Relaxed surfaces of Cu4SiP8 (I41/a)

Miller indices refer to the conventional cell with roughly a = 12.2 Å, c = 5.7 Å. A slab's termination, or an adsorbate's site, needn't be the most stable one. Unless it was free, the lattice is the bulk crystal's, which may come from another functional.

A (100) slab with Cu4P2Si beyond the crystal's formula (Cu32P58Si8), relaxed in r2SCAN+rVV10:
98
Lattice="5.6906 0 0 0 24.2639 0 0 0 25.7384" pbc="T T F"
P 0.777 0.982 7.544
P 0.166 23.23 7.534
Cu 3.931 4.063 7.948
Cu 1.998 21.907 7.86
Cu 2.237 9.383 7.987
Cu 3.429 15.527 8.002
P 5.683 5.825 8.191
P 5.615 11.992 8.175
P 0.075 18.078 8.277
P 0.632 7.955 8.367
P 4.98 14.078 8.422
P 4.844 2.087 8.528
P 0.866 20.088 8.568
P 3.925 22.825 8.603
P 1.883 4.71 8.733
P 3.809 10.71 8.718
P 1.856 16.797 8.775
Cu 1.49 23.95 9.439
Cu 1.742 11.491 9.541
Cu 3.955 17.567 9.636
Si 0.668 3.145 9.8
Cu 3.88 5.622 9.804
Si 4.99 9.079 9.765
Si 0.695 15.147 9.805
Si 4.997 21.189 9.758
Cu 3.843 0.506 9.897
Cu 1.649 6.694 10.029
Cu 3.966 12.679 9.982
Cu 1.769 18.702 10.138
P 2.088 1.692 10.805
P 2.155 13.779 10.843
P 3.563 7.718 10.862
P 3.572 19.85 10.906
P 0.729 22.356 11.102
P 0.727 10.133 11.183
P 4.991 4.144 11.302
P 4.988 16.197 11.258
P 5.084 24.005 11.647
P 5.136 11.814 11.707
P 0.552 5.848 11.788
P 0.562 17.878 11.82
Cu 2.469 21.42 12.213
Cu 3.148 3.212 12.293
Cu 2.493 9.215 12.28
Cu 3.192 15.279 12.328
P 0.833 1.215 12.517
P 0.877 13.28 12.546
P 4.809 7.303 12.617
P 4.844 19.377 12.622
P 3.727 10.895 13.122
P 3.692 23.085 13.116
P 1.968 4.918 13.193
P 2.012 16.983 13.221
Cu 5.344 2.919 13.41
Cu 5.388 14.986 13.446
Cu 0.353 8.982 13.459
Cu 0.376 21.041 13.525
P 2.284 0.32 13.918
P 3.399 6.383 14.031
P 2.294 12.35 13.951
P 3.451 18.457 14.091
P 3.545 14.054 14.436
P 3.548 2.001 14.48
P 2.119 8.065 14.556
P 2.116 20.106 14.636
P 4.964 22.612 14.832
P 0.69 4.419 14.895
P 4.972 10.48 14.876
P 0.757 16.506 14.934
Cu 1.077 23.76 15.6
Cu 1.196 11.504 15.709
Cu 4.57 5.519 15.757
Cu 4.693 17.692 15.842
Si 2.15 3.051 15.934
Cu 4.656 12.576 15.934
Si 2.178 15.053 15.938
Si 3.546 9.119 15.973
Si 3.539 21.272 15.98
Cu 4.581 0.631 16.102
Cu 1.103 6.707 16.198
Cu 1.356 18.511 16.3
P 0.989 1.401 16.963
P 4.727 7.488 17.021
P 0.962 13.488 17.005
P 4.61 19.637 17.136
P 3.692 16.111 17.21
P 1.98 22.374 17.17
P 3.555 4.12 17.316
P 2.213 10.243 17.372
P 2.771 0.12 17.461
P 2.852 12.373 17.548
P 2.92 6.206 17.564
Cu 5.107 2.671 17.736
Cu 0.608 8.815 17.751
Cu 4.604 14.135 17.79
Cu 0.847 20.555 17.878
P 2.068 17.216 18.194
P 2.679 19.232 18.204

A (100) slab with Cu6P28 beyond the crystal's formula (Cu38P92Si8, net moment 1.1 μB), relaxed in r2SCAN+rVV10:
138
Lattice="5.6906 0 0 0 24.2639 0 0 0 30.1944" pbc="T T F"
P 4.235 8.474 7.242
P 1.412 14.671 7.366
P 5.225 3.716 7.515
P 0.326 9.78 7.587
P 1.325 2.442 7.697
P 0.647 5.651 7.727
P 5.014 11.753 7.692
P 5.356 15.961 7.744
P 4.968 23.854 7.712
P 0.588 17.957 7.79
Cu 2.423 9.272 8.476
Cu 3.273 15.409 8.549
P 4.777 19.396 8.499
Cu 3.255 3.205 8.621
P 4.997 7.085 8.757
P 0.638 13.172 8.781
P 0.602 0.793 8.856
P 3.675 22.877 9.146
P 2.047 4.948 9.324
P 3.597 11.015 9.261
P 2.086 17.178 9.31
Cu 5.424 2.737 9.729
Cu 0.34 8.865 9.801
Cu 5.36 14.944 9.915
Cu 0.234 20.776 9.899
P 2.271 0.087 10.128
P 3.525 18.581 10.135
P 3.485 6.333 10.18
P 2.189 12.414 10.151
P 3.473 1.845 10.624
P 3.403 14.137 10.645
P 2.248 8.041 10.661
P 2.15 20.128 10.785
P 4.916 10.515 10.949
P 4.91 22.566 10.938
P 0.762 4.392 10.995
P 0.783 16.638 10.999
Cu 4.651 5.464 11.92
Cu 1.033 11.563 11.906
Cu 4.614 17.645 11.913
Cu 1.076 23.552 11.881
Si 2.139 2.976 12.049
Si 3.583 9.126 12.075
Cu 4.576 12.782 12.145
Si 2.103 15.228 12.09
Si 3.546 21.229 12.103
Cu 4.628 0.504 12.159
Cu 1.112 6.666 12.172
Cu 1.08 18.794 12.285
P 0.701 1.624 13.134
P 4.982 7.702 13.117
P 0.708 13.797 13.108
P 4.959 19.84 13.182
P 3.551 4.071 13.434
P 2.14 10.188 13.43
P 3.552 16.253 13.463
P 2.155 22.29 13.508
P 2.265 5.774 13.898
P 3.428 11.886 13.882
P 3.432 24 13.924
P 2.257 17.925 13.969
Cu 5.354 3.172 14.522
Cu 0.354 9.232 14.508
Cu 5.345 15.312 14.524
Cu 0.326 21.385 14.549
P 2 1.175 14.826
P 3.687 7.216 14.804
P 2 13.323 14.794
P 3.679 19.362 14.876
P 4.857 10.968 15.318
P 0.845 4.891 15.369
P 0.845 17.007 15.401
P 4.849 23.114 15.39
Cu 2.52 8.945 15.646
Cu 3.182 2.894 15.673
Cu 3.191 15.018 15.671
Cu 2.491 21.098 15.686
P 0.588 12.405 16.225
P 0.58 0.292 16.297
P 5.104 6.33 16.27
P 5.108 18.444 16.312
P 0.69 8.04 16.687
P 4.983 14.077 16.732
P 4.985 1.995 16.76
P 0.706 20.141 16.764
P 3.577 10.49 17.012
P 2.144 4.442 17.061
P 2.138 16.532 17.086
P 3.554 22.628 17.077
Cu 1.765 11.536 17.91
Cu 3.908 5.562 18.036
Cu 3.96 17.548 18.049
Cu 1.733 23.664 18.022
Si 0.707 3.09 18.146
Si 4.989 9.101 18.091
Si 0.743 15.102 18.105
Si 4.953 21.204 18.119
Cu 3.885 0.602 18.274
Cu 1.769 6.778 18.313
Cu 3.922 12.685 18.281
Cu 1.812 18.766 18.288
P 2.083 1.674 19.199
P 2.062 13.692 19.195
P 3.62 19.815 19.246
P 3.626 7.764 19.257
P 0.695 10.202 19.409
P 5.133 16.193 19.549
P 0.598 22.288 19.534
P 5.063 4.221 19.571
P 0.656 17.916 20.043
P 5.051 23.997 20.014
P 0.574 5.979 20.066
P 5.011 11.749 20.06
Cu 2.612 9.554 20.296
Cu 3.175 15.386 20.279
Cu 2.505 21.465 20.394
Cu 3.112 3.329 20.466
P 0.798 1.118 20.871
P 0.759 13.152 20.884
P 4.939 19.315 20.933
P 4.861 7.453 21.049
P 2.243 5.273 21.338
P 2.207 17.158 21.414
P 3.539 23.245 21.437
Cu 5.281 2.861 21.573
Cu 5.263 14.921 21.645
P 3.758 10.934 21.695
Cu 0.422 21.058 21.719
P 2.257 12.373 22.405
P 2.199 0.415 22.468
P 1.521 3.624 22.497
P 3.568 6.475 22.482
P 3.18 14.369 22.45
P 3.522 18.577 22.502
P 2.519 20.55 22.608
P 3.311 2.35 22.679
P 1.433 15.659 22.828
P 4.301 21.856 22.953

A (100) slab with P6Si beyond the crystal's formula (Cu12P30Si4, net moment 2 μB), relaxed in r2SCAN+rVV10:
46
Lattice="5.6906 0 0 0 12.132 0 0 0 25.7384" pbc="T T F"
P 4.72 11.042 6.855
P 0.022 0.138 8.317
P 4.879 2.124 8.321
P 0.892 8.038 8.425
P 1.856 4.738 8.645
P 0.111 6.046 8.631
P 3.69 10.631 8.74
Cu 1.792 11.572 9.605
Si 0.676 3.09 9.714
Cu 3.852 5.462 9.691
Si 5.026 9.062 9.72
Cu 4.021 0.589 9.898
Cu 1.718 6.69 10.178
P 2.16 1.708 10.768
P 3.581 7.742 10.887
P 4.992 4.078 11.245
P 0.719 10.158 11.169
P 5.142 11.853 11.694
P 0.55 5.752 11.847
Cu 3.168 3.192 12.304
Cu 2.502 9.255 12.285
P 0.884 1.214 12.484
P 4.811 7.238 12.621
P 3.725 10.96 13.117
P 1.961 4.852 13.255
Cu 5.368 2.874 13.434
Cu 0.344 8.943 13.453
P 2.295 0.314 13.892
P 3.394 6.345 14.044
P 3.544 1.988 14.493
P 2.126 8.04 14.569
P 4.955 10.456 14.852
P 0.685 4.358 14.971
Cu 1.127 11.508 15.561
Cu 4.514 5.477 15.84
Cu 4.684 0.604 16.047
Si 2.169 2.976 16.025
Si 3.51 9.136 16.018
Cu 1.054 6.626 16.134
P 4.845 7.567 16.999
P 2.734 0.02 17.107
P 0.989 1.328 17.094
P 1.953 10.16 17.313
P 3.657 3.942 17.417
P 2.823 5.928 17.421
P 3.816 7.156 18.884

A (100) slab with Cu2P10Si beyond the crystal's formula (Cu14P34Si4), relaxed in r2SCAN+rVV10:
52
Lattice="5.6906 0 0 0 12.132 0 0 0 28.6178" pbc="T T F"
P 0.751 7.12 7.479
P 4.395 7.632 7.658
P 1.73 5.285 8.274
Cu 0.238 8.762 9.028
P 3.36 6.472 9.264
P 3.76 1.88 9.754
P 3.009 12.018 9.97
P 0.783 4.586 10.121
P 2.067 8.026 10.138
P 4.823 10.639 10.123
Cu 4.496 5.345 10.846
Si 2.169 3.021 11.012
Cu 1.08 11.449 11.115
Si 3.572 9.163 11.324
Cu 4.611 0.582 11.527
Cu 0.98 6.516 11.47
P 0.742 1.71 12.247
P 5.015 7.775 12.341
P 3.555 4.053 12.513
P 2.175 10.182 12.762
P 2.257 5.697 13.1
P 3.428 11.882 13.263
Cu 5.321 3.208 13.649
Cu 0.317 9.299 13.772
P 3.67 7.188 13.944
P 1.962 1.246 14.01
P 0.883 4.82 14.608
P 4.866 11.01 14.673
Cu 2.528 8.899 14.846
Cu 3.215 2.858 14.969
P 5.107 6.316 15.354
P 0.588 0.369 15.517
P 0.67 8.016 15.856
P 4.981 2.013 16.105
P 3.52 10.423 16.277
P 2.103 4.356 16.37
Cu 3.925 5.484 17.09
Cu 1.865 11.682 17.148
Si 4.964 9.035 17.294
Cu 1.765 6.749 17.503
Si 0.676 3.045 17.605
Cu 4.04 0.721 17.772
P 2.063 1.48 18.496
P 3.713 7.559 18.495
P 0.778 10.172 18.48
P 5.527 6.18 18.648
P 4.776 4.186 18.864
P 5.176 11.726 19.354
Cu 2.607 9.435 19.59
P 1.115 0.781 20.343
P 4.141 10.566 20.959
P 2.094 11.078 21.139
